Relaxed structures from a DFT study of an O vacancy holding one H in amorphous InGaZnO4

They can include metastable forms and reference structures, such as a clean host or a free molecule. Learned potentials proposed many of the starting structures, and made any amorphous part.

A periodic cell (Ga24HIn24O95Zn24, charge +1), relaxed in r2SCAN:
168
Lattice="12.747 0 0 0 12.747 0 0 0 12.747" pbc="T T T"
O 2.621 4.398 -0.001
In 8.709 1.901 0.131
O 6.799 2.988 0.093
O 3.779 7.076 0.129
In 7.036 10.166 0.148
O 9.981 3.525 0.221
O 8.247 12.311 0.178
O 6.8 5.777 0.301
O 10.39 6.985 0.341
Ga 9.988 11.513 0.444
Zn 5.084 2.077 0.481
O 11.302 0.055 0.593
O 5.972 8.38 0.594
O 9.091 9.696 0.618
In 3.373 11.659 0.668
In 0.129 3.17 0.78
O 1.022 6.779 1.113
O 1.509 12.597 1.112
Zn 3.915 8.727 1.302
O 12.535 10.269 1.383
O 3.945 0.854 1.493
Zn 6.977 7.147 1.692
Zn 3.343 4.05 1.755
Zn 6.709 4.297 1.79
O 5.06 3.295 2.149
Zn 10.128 4.017 2.056
Zn 12.393 12.205 2.139
O 8.207 1.737 2.162
O 1.747 2.97 2.177
Ga 10.329 6.97 2.17
Ga 2.15 1.143 2.346
O 11.558 2.689 2.343
O 7.049 10.396 2.341
O 3.885 10.465 2.417
O 9.673 11.511 2.476
In 7.813 12.498 2.461
O 11.295 5.508 2.631
O 8.542 7.336 2.734
In 8.991 9.475 2.834
O 8.347 4.449 2.884
O 3.447 7.807 2.973
O 10.924 8.493 2.999
In 1.514 6.875 3.122
Ga 12.398 9.562 3.066
Zn 5.053 1.612 3.221
O 6.184 6.074 3.193
Ga 5.487 10.665 3.31
O 0.561 0.822 3.428
O 3.004 5.203 3.399
O 5.912 12.479 3.562
Ga 4.463 6.44 3.689
O 1.107 8.835 3.947
O 11.972 11.141 3.901
O 3.194 1.539 3.962
Ga 11.923 2.131 4.06
In 8.387 2.596 4.106
Zn 2.973 9.658 4.149
Ga 8.012 5.918 4.18
In 2.299 3.471 4.53
O 8.367 0.309 4.579
In 11.438 5.238 4.701
O 5.124 9.558 4.708
In 10.082 11.758 4.661
O 6.406 2.06 4.792
O 10.274 3.313 4.767
O 0.509 6.326 4.885
O 8.977 9.885 4.873
Zn 0.361 12.322 4.935
O 0.258 3.432 4.992
O 9.707 6.403 4.969
O 2.311 11.488 4.984
O 11.271 0.777 5.163
Ga 6.601 0.231 5.351
Ga 3.158 0.333 5.371
O 7.626 4.524 5.493
O 4.49 6.924 5.45
O 3.957 3.631 5.805
Zn 5.878 3.584 5.848
O 7.376 7.224 5.809
Ga 5.779 8.243 5.833
O 4.799 12.678 6.01
In 9.54 8.211 6.061
In 0.544 7.972 6.154
O 11.56 9.066 6.25
O 2.157 1.304 6.579
Zn 9.638 3.828 6.62
Zn 3.819 5.518 6.552
O 2.285 9.052 6.611
Zn 1.814 10.867 6.809
O 10.088 11.699 6.825
O 11.442 4.895 6.865
O 0.131 11.938 6.863
Ga 0.192 3.782 6.991
O 1.917 4.475 7.004
O 7.03 12.186 7.034
Ga 7.35 5.711 7.063
In 10.841 0.866 7.301
O 5.676 4.936 7.346
O 5.588 8.896 7.54
Zn 11.625 10.536 7.499
O 9.26 2.131 7.555
O 12.511 2.1 7.61
Ga 8.472 11.243 7.572
In 3.155 2.801 7.775
O 8.495 9.422 7.798
Ga 1.011 0.565 7.982
O 8.693 4.807 8.037
O 10.233 7.243 7.978
In 5.127 12.338 8.03
O 3.51 6.74 8.189
In 3.645 8.846 8.21
O 4.762 1.646 8.349
O 0.387 7.128 8.276
O 2.233 11.9 8.419
Ga 11.621 5.941 8.496
O 7.051 6.787 8.769
Zn 10.203 9.001 8.866
O 0.152 4.45 8.974
In 1.879 5.611 8.98
O 11.972 0.256 9.249
In 5.165 5.828 9.188
O 4.518 10.715 9.222
O 1.79 1.798 9.29
O 3.492 4.264 9.345
In 6.885 8.866 9.297
O 8.909 11.776 9.32
In 8.723 2.945 9.416
In 8.962 6.345 9.575
O 2.225 9.28 9.76
H 9.253 11.035 9.845
In 12.573 2.481 9.899
O 6.655 3.344 9.921
Ga 5.527 1.94 9.998
Zn 0.595 8.1 9.989
Ga 11.673 11.291 10.007
O 6.034 0.149 10.087
Ga 2.199 11.13 10.085
O 10.694 3.154 10.168
O 10.941 6.011 10.268
O 8.959 8.357 10.328
O 5.14 7.867 10.501
O 1.924 6.726 10.844
O 6.862 10.391 10.77
Zn 7.863 12.475 10.825
O 8.569 1.479 10.9
O 8.63 4.785 10.948
Ga 5.155 11.417 10.857
Zn 2.532 1.305 11.036
O 0.554 11.26 11.049
Zn 3.699 4.024 11.237
O 5.291 5.237 11.173
Zn 3.311 8.388 11.23
O 3.237 12.189 11.202
O 4.282 2.163 11.402
O 10.49 10.837 11.405
Ga 10.575 4.482 11.46
Ga 6.948 4.362 11.602
O 12.379 8.38 11.613
O 0.711 1.885 11.84
In 10.27 8.718 11.914
O 12.339 4.679 12.236
Ga 5.496 6.896 12.159
Zn 0.185 0.04 12.31
Ga 2.201 6.162 12.596
Zn 12.231 6.58 12.607
Zn 0.748 9.7 12.619
O 2.711 9.667 12.652
O 5.318 11.36 12.685

A periodic cell (Ga24HIn24O95Zn24, charge +1), relaxed in HSE06:
168
Lattice="12.747 0 0 0 12.747 0 0 0 12.747" pbc="T T T"
In 8.691 1.919 0.133
O 6.792 2.991 0.087
O 3.78 7.085 0.101
In 7.027 10.161 0.141
O 9.952 3.536 0.221
O 8.237 12.311 0.177
O 6.781 5.771 0.298
O 10.394 7.012 0.357
Ga 9.97 11.516 0.432
Zn 5.066 2.081 0.481
O 11.306 0.021 0.597
O 5.979 8.375 0.587
O 9.081 9.705 0.609
In 3.381 11.655 0.666
In 0.121 3.154 0.768
O 1.037 6.751 1.129
O 1.531 12.604 1.098
Zn 3.92 8.722 1.296
O 12.595 10.261 1.42
O 3.955 0.838 1.515
Zn 6.972 7.133 1.692
Zn 3.319 4.046 1.776
Zn 6.697 4.295 1.784
O 1.732 2.953 2.13
O 5.048 3.291 2.139
Zn 10.128 4.027 2.052
Zn 12.411 12.181 2.133
O 8.202 1.723 2.154
Ga 10.315 6.984 2.182
Ga 2.153 1.149 2.34
O 11.558 2.693 2.331
O 7.049 10.4 2.334
O 3.901 10.462 2.416
O 9.661 11.507 2.476
In 7.815 12.492 2.458
O 11.265 5.52 2.648
O 8.534 7.349 2.736
In 8.988 9.483 2.83
O 8.33 4.441 2.893
O 3.445 7.781 2.958
O 10.916 8.51 2.986
In 1.518 6.872 3.133
Ga 12.398 9.558 3.088
Zn 5.045 1.617 3.228
O 6.178 6.077 3.205
Ga 5.498 10.662 3.314
O 0.562 0.816 3.411
O 2.995 5.188 3.435
O 5.927 12.473 3.567
Ga 4.458 6.434 3.7
O 11.963 11.135 3.914
O 3.179 1.567 3.974
Ga 11.936 2.133 4.04
O 1.116 8.828 3.95
In 8.396 2.586 4.084
Zn 2.965 9.68 4.115
Ga 8.005 5.913 4.186
O 8.373 0.313 4.566
In 2.31 3.483 4.598
In 10.078 11.763 4.65
In 11.421 5.243 4.705
O 5.133 9.555 4.707
O 6.426 2.068 4.788
O 10.26 3.32 4.758
O 0.484 6.342 4.877
O 8.997 9.882 4.865
Zn 0.362 12.328 4.92
O 0.264 3.425 4.983
O 9.698 6.413 4.966
O 2.328 11.505 4.987
O 11.261 0.788 5.14
Ga 6.611 0.24 5.341
Ga 3.167 0.351 5.378
O 7.627 4.539 5.512
O 4.489 6.923 5.453
O 3.978 3.627 5.846
O 7.372 7.232 5.821
Ga 5.775 8.242 5.839
Zn 5.899 3.586 5.867
O 4.81 12.708 6.014
In 9.542 8.213 6.056
In 0.541 7.96 6.169
O 11.56 9.04 6.26
O 2.168 1.304 6.595
Zn 9.617 3.832 6.616
Zn 3.845 5.519 6.576
O 2.251 9.053 6.65
Zn 1.814 10.881 6.799
O 10.081 11.718 6.813
O 0.13 11.955 6.84
O 11.44 4.889 6.856
Ga 0.184 3.776 6.989
O 1.912 4.45 6.984
O 7.039 12.187 7.021
Ga 7.357 5.726 7.076
In 10.846 0.875 7.271
O 5.686 4.961 7.371
Zn 11.626 10.553 7.456
O 9.281 2.137 7.572
O 12.508 2.094 7.602
O 5.573 8.871 7.553
Ga 8.479 11.251 7.573
In 3.151 2.795 7.795
O 8.493 9.433 7.798
Ga 1.001 0.56 7.984
O 8.691 4.81 8.048
O 10.228 7.236 7.973
In 5.157 12.355 8.022
O 3.493 6.747 8.198
In 3.635 8.853 8.21
O 0.382 7.113 8.278
O 4.75 1.637 8.374
O 2.189 11.886 8.431
Ga 11.616 5.934 8.487
O 7.066 6.799 8.781
Zn 10.198 8.991 8.867
O 0.155 4.439 8.958
In 1.871 5.603 8.976
O 11.974 0.246 9.231
In 5.161 5.878 9.186
O 4.52 10.745 9.19
O 1.779 1.799 9.287
O 3.483 4.277 9.332
In 6.897 8.863 9.289
O 8.896 11.773 9.323
In 8.741 2.938 9.427
In 8.969 6.34 9.576
O 2.241 9.28 9.772
H 9.266 11.049 9.848
In 12.568 2.469 9.884
O 6.682 3.307 9.934
Ga 5.532 1.93 10.009
Zn 0.604 8.09 9.997
Ga 11.673 11.288 10.006
O 6.044 0.145 10.096
Ga 2.186 11.128 10.091
O 10.704 3.146 10.178
O 10.939 5.99 10.253
O 8.973 8.343 10.334
O 5.143 7.859 10.495
O 1.909 6.707 10.844
O 6.844 10.361 10.765
Ga 5.157 11.408 10.838
Zn 7.871 12.491 10.83
O 8.601 1.483 10.915
O 8.632 4.788 10.946
Zn 2.529 1.301 11.027
O 5.319 5.242 11.141
O 0.545 11.256 11.05
Zn 3.726 4.035 11.221
Zn 3.313 8.386 11.235
O 3.233 12.182 11.198
O 4.279 2.165 11.398
O 10.482 10.835 11.398
Ga 10.576 4.474 11.461
Ga 6.956 4.357 11.592
O 12.371 8.382 11.617
O 0.693 1.885 11.826
In 10.266 8.723 11.917
Ga 5.499 6.896 12.151
Zn 0.188 0.04 12.315
O 12.32 4.678 12.264
Ga 2.208 6.159 12.594
Zn 12.229 6.584 12.636
Zn 0.748 9.698 12.621
O 2.666 4.414 12.741
O 2.717 9.672 12.658
O 5.31 11.343 12.665
